Relaxed structures from a DFT study of the ligand transfer O* + Hhfac → O-H* + hfac*, which hands hfac to a top W atom (originally bonded to 5 O) on bare monoclinic WO3(001)

They can include metastable forms and reference structures, such as a clean host or a free molecule. Learned potentials proposed many of the starting structures, and made any amorphous part.

A slab (96 O and 32 W atoms), relaxed in r2SCAN+rVV10 with the first 64 atoms held:
128
Lattice="10.4162 0 0 -0.0416 10.4161 0 0 0 32.5" pbc="T T F"
O 4.424 1.112 6
O 9.318 1.441 6.007
O 9.612 6.32 6
O 4.089 6.649 6.007
W 4.149 1.048 7.661
W 9.277 1.123 7.662
O 8.126 4.812 7.746
O 2.88 4.854 7.699
W 4.048 6.331 7.662
W 9.336 6.256 7.661
O 2.897 10.02 7.746
O 8.067 10.062 7.699
O 2.665 2.281 7.782
O 5.561 5.127 7.781
O 7.852 7.489 7.782
O 0.332 10.335 7.781
O 7.856 2.3 8.171
O 0.109 2.528 8.24
O 5.28 2.561 8.194
O 0.368 5.108 8.168
O 2.628 7.508 8.171
O 5.297 7.737 8.24
O 0.051 7.769 8.194
O 5.555 10.316 8.168
W 1.564 3.659 8.407
W 6.673 3.763 8.408
W 6.751 8.867 8.407
W 1.444 8.971 8.408
O 9.296 0.739 9.964
O 3.805 1.02 9.976
O 4.067 5.947 9.964
O 8.992 6.228 9.976
O 1.916 3.687 10.095
O 6.723 4.072 10.104
O 7.103 8.895 10.095
O 1.494 9.28 10.104
W 4.215 0.994 11.665
W 9.344 1.102 11.664
O 0.459 2.131 11.727
O 5.624 2.179 11.666
O 8.207 2.538 11.728
O 0.05 4.708 11.725
W 9.402 6.202 11.665
W 4.115 6.31 11.664
O 5.646 7.339 11.727
O 0.395 7.387 11.666
O 2.979 7.746 11.728
O 5.237 9.916 11.725
O 3.039 2.491 12.233
O 5.211 4.751 12.222
O 2.626 5.152 12.223
O 8.226 7.699 12.233
O -0.018 9.959 12.222
O 7.813 10.36 12.223
W 1.601 3.622 12.293
W 6.707 3.693 12.293
O 7.883 5.107 12.284
W 6.788 8.83 12.293
W 1.478 8.902 12.293
O 2.654 10.315 12.284
O 4.554 1.029 13.857
O 9.432 1.367 13.868
O 9.741 6.237 13.857
O 4.203 6.575 13.868
O 6.736 3.255 13.977
O 1.205 3.587 13.988
O 1.507 8.463 13.977
O 6.392 8.795 13.988
W 9.457 0.924 15.551
W 4.157 0.983 15.551
O 2.727 2.133 15.621
O 3.063 4.72 15.555
O 8.319 4.674 15.612
O 5.738 5.086 15.631
W 4.229 6.132 15.551
W 9.344 6.191 15.551
O 7.915 7.341 15.621
O 3.091 9.882 15.613
O 8.25 9.929 15.555
O 0.51 10.294 15.631
O 7.969 2.09 16.11
O 5.297 2.49 16.128
O 0.488 5.125 16.11
O 2.741 7.298 16.111
O 0.068 7.698 16.129
O 5.676 10.332 16.111
O 0.134 2.442 16.185
W 6.816 3.517 16.183
W 1.541 3.616 16.181
O 5.321 7.65 16.185
W 1.587 8.725 16.183
W 6.729 8.824 16.182
O 9.437 0.551 17.737
O 3.848 0.915 17.747
O 4.209 5.758 17.737
O 9.033 6.122 17.746
O 1.952 3.605 17.871
O 6.88 3.881 17.883
O 7.139 8.813 17.871
O 1.652 9.089 17.883
W 4.2 0.947 19.435
W 9.497 0.861 19.433
W 4.268 6.069 19.434
W 9.387 6.156 19.434
O 0.468 2.062 19.646
O 5.638 2.094 19.607
O 0.41 7.301 19.605
O 5.656 7.27 19.645
O 8.306 2.316 19.682
O 0.16 4.716 19.681
O 3.078 7.525 19.681
O 5.347 9.924 19.681
O 3.087 2.329 20.062
O 5.377 4.704 20.062
O 2.816 5.016 20.107
O 8.275 7.537 20.062
O 0.148 9.911 20.061
O 8.003 10.224 20.108
W 6.891 3.5 20.185
W 1.622 3.564 20.185
O 8.061 4.973 20.154
W 1.662 8.709 20.184
W 6.809 8.771 20.185
O 2.833 10.181 20.154
O 6.842 3.184 21.84
O 1.338 3.496 21.845
O 1.612 8.391 21.838
O 6.525 8.703 21.845

A slab (5 C, 6 F, 2 H, 98 O and 32 W atoms), relaxed in r2SCAN+rVV10 with the first 64 atoms held:
143
Lattice="10.4162 0 0 -0.0416 10.4161 0 0 0 32.5" pbc="T T F"
O 4.424 1.112 6
O 9.318 1.441 6.007
O 9.612 6.32 6
O 4.089 6.649 6.007
W 4.149 1.048 7.661
W 9.277 1.123 7.662
O 8.126 4.812 7.746
O 2.88 4.854 7.699
W 4.048 6.331 7.662
W 9.336 6.256 7.661
O 2.897 10.02 7.746
O 8.067 10.062 7.699
O 2.665 2.281 7.782
O 5.561 5.127 7.781
O 7.852 7.489 7.782
O 0.332 10.335 7.781
O 7.856 2.3 8.171
O 0.109 2.528 8.24
O 5.28 2.561 8.194
O 0.368 5.108 8.168
O 2.628 7.508 8.171
O 5.297 7.737 8.24
O 0.051 7.769 8.194
O 5.555 10.316 8.168
W 1.564 3.659 8.407
W 6.673 3.763 8.408
W 6.751 8.867 8.407
W 1.444 8.971 8.408
O 9.296 0.739 9.964
O 3.805 1.02 9.976
O 4.067 5.947 9.964
O 8.992 6.228 9.976
O 1.916 3.687 10.095
O 6.723 4.072 10.104
O 7.103 8.895 10.095
O 1.494 9.28 10.104
W 4.215 0.994 11.665
W 9.344 1.102 11.664
O 0.459 2.131 11.727
O 5.624 2.179 11.666
O 8.207 2.538 11.728
O 0.05 4.708 11.725
W 9.402 6.202 11.665
W 4.115 6.31 11.664
O 5.646 7.339 11.727
O 0.395 7.387 11.666
O 2.979 7.746 11.728
O 5.237 9.916 11.725
O 3.039 2.491 12.233
O 5.211 4.751 12.222
O 2.626 5.152 12.223
O 8.226 7.699 12.233
O -0.018 9.959 12.222
O 7.813 10.36 12.223
W 1.601 3.622 12.293
W 6.707 3.693 12.293
O 7.883 5.107 12.284
W 6.788 8.83 12.293
W 1.478 8.902 12.293
O 2.654 10.315 12.284
O 4.554 1.029 13.857
O 9.432 1.367 13.868
O 9.741 6.237 13.857
O 4.203 6.575 13.868
O 6.739 3.246 13.976
O 1.197 3.59 13.985
O 1.503 8.458 13.976
O 6.395 8.8 13.989
W 4.14 0.982 15.546
O 3.063 4.72 15.535
W 4.237 6.128 15.548
W 9.336 6.192 15.549
W 9.468 0.929 15.56
O 2.72 2.135 15.599
O 8.32 4.672 15.604
O 5.741 5.081 15.599
O 7.911 7.341 15.618
O 3.084 9.873 15.591
O 8.251 9.937 15.576
O 0.509 10.294 15.628
O 7.972 2.093 16.129
O 5.294 2.486 16.126
O 0.488 5.131 16.105
O 2.738 7.291 16.117
O 0.063 7.699 16.126
O 5.665 10.33 16.117
O 0.139 2.447 16.19
W 6.813 3.511 16.168
W 1.544 3.63 16.172
O 5.319 7.648 16.176
W 1.587 8.715 16.178
W 6.725 8.831 16.176
O 3.793 0.906 17.705
O 4.229 5.728 17.713
O 9.479 0.563 17.787
O 9.047 6.108 17.755
O 1.977 3.64 17.855
O 6.861 3.919 17.861
O 7.132 8.797 17.867
O 1.645 9.092 17.876
W 4.192 0.961 19.383
W 4.279 6.064 19.406
W 9.379 6.162 19.447
W 9.535 0.917 19.484
O 0.558 2.065 19.543
O 5.668 2.064 19.474
O 8.317 2.348 19.546
O 5.671 7.242 19.627
O 0.421 7.278 19.607
O 3.096 7.528 19.607
O 5.33 9.906 19.628
O 0.152 4.7 19.738
O 3.143 2.354 20.017
O 5.364 4.671 20.048
O 8.268 7.53 20.045
W 6.881 3.488 20.104
O 2.822 5.039 20.111
W 1.686 8.706 20.149
W 6.794 8.799 20.14
O 0.156 9.879 20.094
O 2.838 10.19 20.126
O 7.991 10.212 20.065
W 1.636 3.58 20.164
O 8.048 4.955 20.152
O 6.825 3.04 21.738
O 9.58 1.361 21.767
O 1.418 3.429 21.828
O 1.687 8.37 21.805
O 6.496 8.739 21.807
H 9.749 9.686 21.864
O 9.388 9.032 22.501
F 9.25 3.882 22.663
C 9.027 1.505 22.869
C 8.644 9.572 23.42
C 9.131 2.896 23.544
C 8.438 0.48 23.646
F 7.988 7.335 23.836
F 10.23 2.884 24.318
F 8.081 3.145 24.333
C 8.14 8.523 24.41
H 7.861 0.749 24.517
F 6.982 8.895 24.957
F 9.044 8.394 25.398

A slab (5 C, 6 F, 2 H, 98 O and 32 W atoms), relaxed in r2SCAN+rVV10 with the first 64 atoms held:
143
Lattice="10.4162 0 0 -0.0416 10.4161 0 0 0 32.5" pbc="T T F"
O 4.424 1.112 6
O 9.318 1.441 6.007
O 9.612 6.32 6
O 4.089 6.649 6.007
W 4.149 1.048 7.661
W 9.277 1.123 7.662
O 8.126 4.812 7.746
O 2.88 4.854 7.699
W 4.048 6.331 7.662
W 9.336 6.256 7.661
O 2.897 10.02 7.746
O 8.067 10.062 7.699
O 2.665 2.281 7.782
O 5.561 5.127 7.781
O 7.852 7.489 7.782
O 0.332 10.335 7.781
O 7.856 2.3 8.171
O 0.109 2.528 8.24
O 5.28 2.561 8.194
O 0.368 5.108 8.168
O 2.628 7.508 8.171
O 5.297 7.737 8.24
O 0.051 7.769 8.194
O 5.555 10.316 8.168
W 1.564 3.659 8.407
W 6.673 3.763 8.408
W 6.751 8.867 8.407
W 1.444 8.971 8.408
O 9.296 0.739 9.964
O 3.805 1.02 9.976
O 4.067 5.947 9.964
O 8.992 6.228 9.976
O 1.916 3.687 10.095
O 6.723 4.072 10.104
O 7.103 8.895 10.095
O 1.494 9.28 10.104
W 4.215 0.994 11.665
W 9.344 1.102 11.664
O 0.459 2.131 11.727
O 5.624 2.179 11.666
O 8.207 2.538 11.728
O 0.05 4.708 11.725
W 9.402 6.202 11.665
W 4.115 6.31 11.664
O 5.646 7.339 11.727
O 0.395 7.387 11.666
O 2.979 7.746 11.728
O 5.237 9.916 11.725
O 3.039 2.491 12.233
O 5.211 4.751 12.222
O 2.626 5.152 12.223
O 8.226 7.699 12.233
O -0.018 9.959 12.222
O 7.813 10.36 12.223
W 1.601 3.622 12.293
W 6.707 3.693 12.293
O 7.883 5.107 12.284
W 6.788 8.83 12.293
W 1.478 8.902 12.293
O 2.654 10.315 12.284
O 4.554 1.029 13.857
O 9.432 1.367 13.868
O 9.741 6.237 13.857
O 4.203 6.575 13.868
O 6.746 3.252 13.976
O 1.197 3.591 13.987
O 1.51 8.459 13.975
O 6.39 8.796 13.988
W 9.466 0.916 15.549
W 4.148 0.99 15.547
O 3.066 4.713 15.538
W 4.238 6.12 15.547
O 8.251 9.927 15.548
O 2.715 2.127 15.59
O 8.329 4.677 15.641
O 5.748 5.081 15.608
W 9.346 6.203 15.561
O 7.916 7.34 15.623
O 3.094 9.875 15.6
O 0.512 10.291 15.621
O 7.968 2.082 16.113
O 5.291 2.491 16.111
O 0.496 5.125 16.122
O 2.745 7.289 16.115
O 0.075 7.7 16.123
O 5.668 10.334 16.113
O 0.131 2.444 16.18
W 6.823 3.509 16.174
W 1.538 3.618 16.165
O 5.326 7.646 16.182
W 1.603 8.72 16.177
W 6.723 8.833 16.174
O 9.45 0.541 17.741
O 3.808 0.931 17.727
O 4.228 5.731 17.699
O 9.07 6.162 17.796
O 1.979 3.576 17.853
O 6.857 3.861 17.877
O 7.143 8.836 17.862
O 1.668 9.104 17.871
W 9.522 0.841 19.439
W 4.173 0.953 19.413
W 4.301 6.068 19.391
O 0.168 4.662 19.54
W 9.406 6.171 19.5
O 0.488 2.038 19.643
O 5.633 2.079 19.577
O 0.459 7.3 19.563
O 5.681 7.263 19.568
O 3.12 7.543 19.646
O 5.331 9.925 19.633
O 8.317 2.301 19.698
O 5.352 4.692 20.039
O 2.8 5.046 20.045
O 8.258 7.559 20.015
O 3.092 2.355 20.05
W 6.889 3.475 20.145
W 1.623 3.603 20.098
O 8.02 4.947 20.077
W 6.797 8.793 20.145
O 0.152 9.884 20.063
O 2.825 10.199 20.146
O 8.001 10.228 20.123
W 1.688 8.681 20.163
O 6.802 3.204 21.815
O 1.292 3.606 21.777
O 9.793 5.983 21.803
O 1.676 8.348 21.816
O 6.466 8.675 21.798
F 9.365 8.582 22.4
H 10.209 3.669 22.463
O 9.467 3.204 22.938
C 9.255 6.241 22.892
C 9.268 7.708 23.396
C 8.721 3.951 23.686
C 8.658 5.316 23.779
F 8.178 8 24.114
F 7.702 1.879 24.228
F 10.337 7.855 24.196
H 8.064 5.717 24.587
C 7.893 3.115 24.666
F 6.709 3.68 24.908
F 8.562 3.047 25.834

A slab (5 C, 6 F, 2 H, 98 O and 32 W atoms), relaxed in r2SCAN+rVV10 with the first 64 atoms held:
143
Lattice="10.4162 0 0 -0.0416 10.4161 0 0 0 32.5" pbc="T T F"
O 4.424 1.112 6
O 9.318 1.441 6.007
O 9.612 6.32 6
O 4.089 6.649 6.007
W 4.149 1.048 7.661
W 9.277 1.123 7.662
O 8.126 4.812 7.746
O 2.88 4.854 7.699
W 4.048 6.331 7.662
W 9.336 6.256 7.661
O 2.897 10.02 7.746
O 8.067 10.062 7.699
O 2.665 2.281 7.782
O 5.561 5.127 7.781
O 7.852 7.489 7.782
O 0.332 10.335 7.781
O 7.856 2.3 8.171
O 0.109 2.528 8.24
O 5.28 2.561 8.194
O 0.368 5.108 8.168
O 2.628 7.508 8.171
O 5.297 7.737 8.24
O 0.051 7.769 8.194
O 5.555 10.316 8.168
W 1.564 3.659 8.407
W 6.673 3.763 8.408
W 6.751 8.867 8.407
W 1.444 8.971 8.408
O 9.296 0.739 9.964
O 3.805 1.02 9.976
O 4.067 5.947 9.964
O 8.992 6.228 9.976
O 1.916 3.687 10.095
O 6.723 4.072 10.104
O 7.103 8.895 10.095
O 1.494 9.28 10.104
W 4.215 0.994 11.665
W 9.344 1.102 11.664
O 0.459 2.131 11.727
O 5.624 2.179 11.666
O 8.207 2.538 11.728
O 0.05 4.708 11.725
W 9.402 6.202 11.665
W 4.115 6.31 11.664
O 5.646 7.339 11.727
O 0.395 7.387 11.666
O 2.979 7.746 11.728
O 5.237 9.916 11.725
O 3.039 2.491 12.233
O 5.211 4.751 12.222
O 2.626 5.152 12.223
O 8.226 7.699 12.233
O -0.018 9.959 12.222
O 7.813 10.36 12.223
W 1.601 3.622 12.293
W 6.707 3.693 12.293
O 7.883 5.107 12.284
W 6.788 8.83 12.293
W 1.478 8.902 12.293
O 2.654 10.315 12.284
O 4.554 1.029 13.857
O 9.432 1.367 13.868
O 9.741 6.237 13.857
O 4.203 6.575 13.868
O 6.743 3.256 13.977
O 1.196 3.591 13.987
O 1.51 8.455 13.974
O 6.385 8.794 13.987
W 9.461 0.908 15.546
W 4.148 0.99 15.547
O 3.061 4.718 15.543
W 4.231 6.124 15.549
O 8.241 9.924 15.532
O 2.717 2.13 15.587
O 8.323 4.68 15.637
O 5.738 5.082 15.626
W 9.345 6.203 15.559
O 7.914 7.341 15.616
O 3.095 9.875 15.597
O 0.512 10.286 15.608
O 7.971 2.085 16.113
O 5.294 2.489 16.114
O 0.485 5.12 16.125
O 2.741 7.29 16.115
O 0.074 7.7 16.132
O 5.668 10.331 16.123
O 0.133 2.432 16.189
W 6.822 3.51 16.177
W 1.534 3.614 16.168
O 5.32 7.646 16.182
W 1.602 8.724 16.178
W 6.72 8.827 16.176
O 9.433 0.491 17.697
O 3.802 0.938 17.722
O 4.206 5.754 17.745
O 1.988 3.588 17.849
O 9.046 6.168 17.795
O 6.861 3.868 17.879
O 7.145 8.8 17.864
O 1.679 9.117 17.87
W 9.508 0.842 19.385
W 4.186 0.955 19.405
W 4.273 6.045 19.445
O 0.48 2.049 19.528
W 9.428 6.181 19.485
O 0.42 7.362 19.513
O 5.638 2.075 19.57
O 8.316 2.297 19.629
O 0.18 4.703 19.559
O 5.329 9.915 19.601
O 5.641 7.259 19.652
O 3.072 7.507 19.722
O 0.15 9.924 20.046
O 3.086 2.326 20.058
W 6.907 3.478 20.139
W 1.602 3.553 20.116
O 5.369 4.675 20.058
O 8.051 4.935 20.095
O 2.805 4.994 20.109
O 8.228 7.527 20.099
O 7.998 10.223 20.072
W 1.678 8.712 20.173
W 6.788 8.795 20.152
O 2.845 10.185 20.158
O 6.878 3.148 21.801
O 1.205 3.455 21.76
O 9.885 6.178 21.794
O 1.569 8.43 21.831
O 6.48 8.784 21.814
H 7.837 6.454 21.913
O 7.139 6.104 22.503
F 1.968 5.869 22.764
C 10.002 5.638 22.906
C 7.641 5.329 23.424
C 0.96 5.742 23.614
C 8.956 5.061 23.668
F 5.395 4.669 23.755
F 1.189 4.687 24.404
C 6.558 4.83 24.377
F 0.922 6.837 24.395
H 9.205 4.474 24.54
F 6.913 3.679 24.946
F 6.386 5.742 25.35

A slab (96 O and 32 W atoms), relaxed in r2SCAN+rVV10 with the first 64 atoms held:
128
Lattice="10.4162 0 0 -0.0416 10.4161 0 0 0 32.5" pbc="T T F"
O 4.424 1.112 6
O 9.318 1.441 6.007
O 9.612 6.32 6
O 4.089 6.649 6.007
W 4.149 1.048 7.661
W 9.277 1.123 7.662
O 8.126 4.812 7.746
O 2.88 4.854 7.699
W 4.048 6.331 7.662
W 9.336 6.256 7.661
O 2.897 10.02 7.746
O 8.067 10.062 7.699
O 2.665 2.281 7.782
O 5.561 5.127 7.781
O 7.852 7.489 7.782
O 0.332 10.335 7.781
O 7.856 2.3 8.171
O 0.109 2.528 8.24
O 5.28 2.561 8.194
O 0.368 5.108 8.168
O 2.628 7.508 8.171
O 5.297 7.737 8.24
O 0.051 7.769 8.194
O 5.555 10.316 8.168
W 1.564 3.659 8.407
W 6.673 3.763 8.408
W 6.751 8.867 8.407
W 1.444 8.971 8.408
O 9.296 0.739 9.964
O 3.805 1.02 9.976
O 4.067 5.947 9.964
O 8.992 6.228 9.976
O 1.916 3.687 10.095
O 6.723 4.072 10.104
O 7.103 8.895 10.095
O 1.494 9.28 10.104
W 4.215 0.994 11.665
W 9.344 1.102 11.664
O 0.459 2.131 11.727
O 5.624 2.179 11.666
O 8.207 2.538 11.728
O 0.05 4.708 11.725
W 9.402 6.202 11.665
W 4.115 6.31 11.664
O 5.646 7.339 11.727
O 0.395 7.387 11.666
O 2.979 7.746 11.728
O 5.237 9.916 11.725
O 3.039 2.491 12.233
O 5.211 4.751 12.222
O 2.626 5.152 12.223
O 8.226 7.699 12.233
O -0.018 9.959 12.222
O 7.813 10.36 12.223
W 1.601 3.622 12.293
W 6.707 3.693 12.293
O 7.883 5.107 12.284
W 6.788 8.83 12.293
W 1.478 8.902 12.293
O 2.654 10.315 12.284
O 4.554 1.029 13.857
O 9.432 1.367 13.868
O 9.741 6.237 13.857
O 4.203 6.575 13.868
O 6.737 3.254 13.977
O 1.204 3.591 13.988
O 1.509 8.462 13.977
O 6.391 8.799 13.988
W 9.465 0.924 15.551
W 4.152 0.989 15.55
O 2.725 2.136 15.615
O 3.063 4.723 15.561
O 8.319 4.675 15.613
O 5.74 5.084 15.626
W 4.236 6.132 15.551
W 9.339 6.197 15.55
O 7.912 7.345 15.615
O 3.09 9.883 15.613
O 8.25 9.931 15.561
O 0.511 10.292 15.626
O 7.971 2.088 16.114
O 5.297 2.49 16.126
O 0.483 5.126 16.117
O 2.742 7.296 16.114
O 0.068 7.698 16.126
O 5.671 10.334 16.117
O 0.134 2.443 16.18
W 6.821 3.513 16.182
W 1.54 3.624 16.182
O 5.321 7.651 16.18
W 1.592 8.721 16.182
W 6.727 8.832 16.183
O 9.449 0.551 17.742
O 3.833 0.928 17.744
O 4.22 5.759 17.742
O 9.021 6.136 17.744
O 1.947 3.604 17.873
O 6.882 3.879 17.881
O 7.134 8.813 17.873
O 1.653 9.087 17.881
W 9.471 0.89 19.434
W 4.143 0.999 19.44
W 4.243 6.099 19.434
W 9.33 6.207 19.44
O 0.173 2.352 19.618
O 5.349 2.386 19.647
O 0.12 7.594 19.648
O 5.36 7.56 19.618
O 8.015 2.086 19.681
O 0.382 5.022 19.685
O 2.786 7.293 19.681
O 5.569 10.23 19.685
O 2.78 2.105 20.063
O 8.293 4.749 20.119
O 3.043 4.786 20.141
O 5.614 5.002 20.061
O 7.968 7.313 20.063
O 3.064 9.957 20.119
O 8.23 9.994 20.141
O 0.385 10.21 20.061
W 6.863 3.522 20.183
W 1.567 3.617 20.186
W 1.634 8.73 20.184
W 6.755 8.825 20.186
O 6.786 3.245 21.844
O 1.264 3.573 21.843
O 1.557 8.453 21.845
O 6.451 8.782 21.844

A slab (5 C, 6 F, 2 H, 98 O and 32 W atoms), relaxed in r2SCAN+rVV10 with the first 64 atoms held:
143
Lattice="10.4162 0 0 -0.0416 10.4161 0 0 0 32.5" pbc="T T F"
O 4.424 1.112 6
O 9.318 1.441 6.007
O 9.612 6.32 6
O 4.089 6.649 6.007
W 4.149 1.048 7.661
W 9.277 1.123 7.662
O 8.126 4.812 7.746
O 2.88 4.854 7.699
W 4.048 6.331 7.662
W 9.336 6.256 7.661
O 2.897 10.02 7.746
O 8.067 10.062 7.699
O 2.665 2.281 7.782
O 5.561 5.127 7.781
O 7.852 7.489 7.782
O 0.332 10.335 7.781
O 7.856 2.3 8.171
O 0.109 2.528 8.24
O 5.28 2.561 8.194
O 0.368 5.108 8.168
O 2.628 7.508 8.171
O 5.297 7.737 8.24
O 0.051 7.769 8.194
O 5.555 10.316 8.168
W 1.564 3.659 8.407
W 6.673 3.763 8.408
W 6.751 8.867 8.407
W 1.444 8.971 8.408
O 9.296 0.739 9.964
O 3.805 1.02 9.976
O 4.067 5.947 9.964
O 8.992 6.228 9.976
O 1.916 3.687 10.095
O 6.723 4.072 10.104
O 7.103 8.895 10.095
O 1.494 9.28 10.104
W 4.215 0.994 11.665
W 9.344 1.102 11.664
O 0.459 2.131 11.727
O 5.624 2.179 11.666
O 8.207 2.538 11.728
O 0.05 4.708 11.725
W 9.402 6.202 11.665
W 4.115 6.31 11.664
O 5.646 7.339 11.727
O 0.395 7.387 11.666
O 2.979 7.746 11.728
O 5.237 9.916 11.725
O 3.039 2.491 12.233
O 5.211 4.751 12.222
O 2.626 5.152 12.223
O 8.226 7.699 12.233
O -0.018 9.959 12.222
O 7.813 10.36 12.223
W 1.601 3.622 12.293
W 6.707 3.693 12.293
O 7.883 5.107 12.284
W 6.788 8.83 12.293
W 1.478 8.902 12.293
O 2.654 10.315 12.284
O 4.554 1.029 13.857
O 9.432 1.367 13.868
O 9.741 6.237 13.857
O 4.203 6.575 13.868
O 6.741 3.257 13.978
O 1.197 3.592 13.987
O 1.507 8.455 13.975
O 6.385 8.794 13.986
W 9.46 0.909 15.546
W 4.149 0.987 15.547
O 3.061 4.716 15.547
W 4.23 6.125 15.549
O 8.24 9.924 15.533
O 2.719 2.129 15.59
O 8.321 4.679 15.632
O 5.736 5.082 15.629
W 9.344 6.2 15.56
O 7.914 7.341 15.615
O 3.094 9.874 15.591
O 0.512 10.286 15.61
O 7.971 2.086 16.111
O 5.296 2.486 16.117
O 0.484 5.119 16.128
O 2.739 7.29 16.106
O 0.073 7.698 16.135
O 5.669 10.329 16.122
O 0.134 2.432 16.185
W 6.821 3.51 16.174
W 1.535 3.613 16.168
O 5.319 7.645 16.182
W 1.599 8.722 16.172
W 6.721 8.825 16.176
O 9.428 0.498 17.697
O 3.805 0.929 17.719
O 4.19 5.77 17.749
O 9.031 6.17 17.793
O 1.985 3.581 17.851
O 6.862 3.873 17.876
O 7.143 8.8 17.865
O 1.691 9.112 17.865
W 9.469 0.892 19.377
W 4.147 0.994 19.41
W 4.233 6.098 19.444
O 0.145 2.372 19.478
O 0.411 5.018 19.541
W 9.397 6.231 19.487
O 0.122 7.675 19.537
O 7.989 2.065 19.62
O 5.32 2.39 19.621
O 5.34 7.561 19.61
O 5.571 10.231 19.604
O 2.764 7.285 19.736
O 2.751 2.081 20.048
O 5.594 4.988 20.047
O 0.398 10.261 20.016
W 6.876 3.518 20.137
W 1.565 3.591 20.105
O 8.277 4.728 20.074
O 3.02 4.769 20.145
O 7.938 7.308 20.102
O 3.083 9.957 20.126
O 8.236 9.994 20.115
W 1.635 8.756 20.163
W 6.763 8.833 20.15
O 1.118 3.541 21.739
O 6.813 3.214 21.804
O 9.844 6.275 21.759
H 7.726 6.484 21.841
O 1.474 8.533 21.826
O 6.428 8.843 21.806
O 7.077 6.122 22.484
F 1.938 5.963 22.682
C 9.976 5.732 22.868
C 7.62 5.388 23.41
C 8.945 5.149 23.642
C 0.945 5.842 23.555
F 5.393 4.696 23.812
F 1.191 4.792 24.346
F 0.923 6.941 24.328
C 6.569 4.888 24.4
H 9.211 4.58 24.52
F 6.956 3.753 24.982
F 6.406 5.815 25.36

A slab (5 C, 6 F, 2 H, 98 O and 32 W atoms), relaxed in r2SCAN+rVV10 with the first 64 atoms held:
143
Lattice="10.4162 0 0 -0.0416 10.4161 0 0 0 32.5" pbc="T T F"
O 4.424 1.112 6
O 9.318 1.441 6.007
O 9.612 6.32 6
O 4.089 6.649 6.007
W 4.149 1.048 7.661
W 9.277 1.123 7.662
O 8.126 4.812 7.746
O 2.88 4.854 7.699
W 4.048 6.331 7.662
W 9.336 6.256 7.661
O 2.897 10.02 7.746
O 8.067 10.062 7.699
O 2.665 2.281 7.782
O 5.561 5.127 7.781
O 7.852 7.489 7.782
O 0.332 10.335 7.781
O 7.856 2.3 8.171
O 0.109 2.528 8.24
O 5.28 2.561 8.194
O 0.368 5.108 8.168
O 2.628 7.508 8.171
O 5.297 7.737 8.24
O 0.051 7.769 8.194
O 5.555 10.316 8.168
W 1.564 3.659 8.407
W 6.673 3.763 8.408
W 6.751 8.867 8.407
W 1.444 8.971 8.408
O 9.296 0.739 9.964
O 3.805 1.02 9.976
O 4.067 5.947 9.964
O 8.992 6.228 9.976
O 1.916 3.687 10.095
O 6.723 4.072 10.104
O 7.103 8.895 10.095
O 1.494 9.28 10.104
W 4.215 0.994 11.665
W 9.344 1.102 11.664
O 0.459 2.131 11.727
O 5.624 2.179 11.666
O 8.207 2.538 11.728
O 0.05 4.708 11.725
W 9.402 6.202 11.665
W 4.115 6.31 11.664
O 5.646 7.339 11.727
O 0.395 7.387 11.666
O 2.979 7.746 11.728
O 5.237 9.916 11.725
O 3.039 2.491 12.233
O 5.211 4.751 12.222
O 2.626 5.152 12.223
O 8.226 7.699 12.233
O -0.018 9.959 12.222
O 7.813 10.36 12.223
W 1.601 3.622 12.293
W 6.707 3.693 12.293
O 7.883 5.107 12.284
W 6.788 8.83 12.293
W 1.478 8.902 12.293
O 2.654 10.315 12.284
O 4.554 1.029 13.857
O 9.432 1.367 13.868
O 9.741 6.237 13.857
O 4.203 6.575 13.868
O 6.74 3.257 13.978
O 1.197 3.592 13.987
O 1.506 8.455 13.974
O 6.385 8.794 13.986
W 9.459 0.909 15.546
W 4.149 0.987 15.547
O 3.062 4.716 15.547
W 4.23 6.125 15.549
O 8.24 9.924 15.534
O 2.719 2.129 15.589
O 8.322 4.679 15.632
O 5.736 5.082 15.63
W 9.344 6.2 15.56
O 7.914 7.341 15.615
O 3.094 9.874 15.591
O 0.511 10.286 15.61
O 7.971 2.086 16.111
O 5.296 2.487 16.117
O 0.485 5.119 16.128
O 2.74 7.29 16.106
O 0.073 7.698 16.136
O 5.669 10.329 16.122
O 0.134 2.432 16.185
W 6.82 3.51 16.175
W 1.535 3.613 16.168
O 5.319 7.645 16.182
W 1.599 8.723 16.173
W 6.721 8.825 16.177
O 9.426 0.499 17.698
O 3.806 0.929 17.719
O 4.189 5.771 17.75
O 9.031 6.169 17.796
O 1.986 3.58 17.85
O 6.862 3.873 17.877
O 7.143 8.799 17.866
O 1.691 9.113 17.865
W 9.467 0.892 19.378
W 4.149 0.993 19.409
W 4.231 6.098 19.445
O 0.145 2.373 19.478
O 0.413 5.018 19.543
W 9.399 6.23 19.49
O 0.122 7.677 19.537
O 7.989 2.066 19.622
O 5.32 2.39 19.621
O 5.34 7.561 19.612
O 5.572 10.231 19.604
O 2.763 7.286 19.735
O 2.752 2.081 20.048
O 5.594 4.99 20.048
O 0.398 10.263 20.017
W 6.875 3.52 20.138
W 1.565 3.589 20.105
O 8.277 4.728 20.076
O 3.021 4.768 20.144
O 7.938 7.308 20.104
O 3.083 9.957 20.126
O 8.236 9.993 20.115
W 1.634 8.758 20.163
W 6.763 8.831 20.152
O 1.12 3.538 21.739
O 6.809 3.214 21.805
O 9.845 6.278 21.756
H 7.729 6.484 21.846
O 1.474 8.534 21.826
O 6.428 8.843 21.808
O 7.083 6.12 22.489
F 1.942 5.962 22.67
C 9.982 5.729 22.861
C 7.629 5.379 23.408
C 0.951 5.839 23.546
C 8.954 5.139 23.634
F 5.397 4.708 23.826
F 1.2 4.79 24.335
F 0.93 6.938 24.319
C 6.583 4.873 24.401
H 9.223 4.564 24.507
F 6.964 3.721 24.954
F 6.448 5.782 25.383
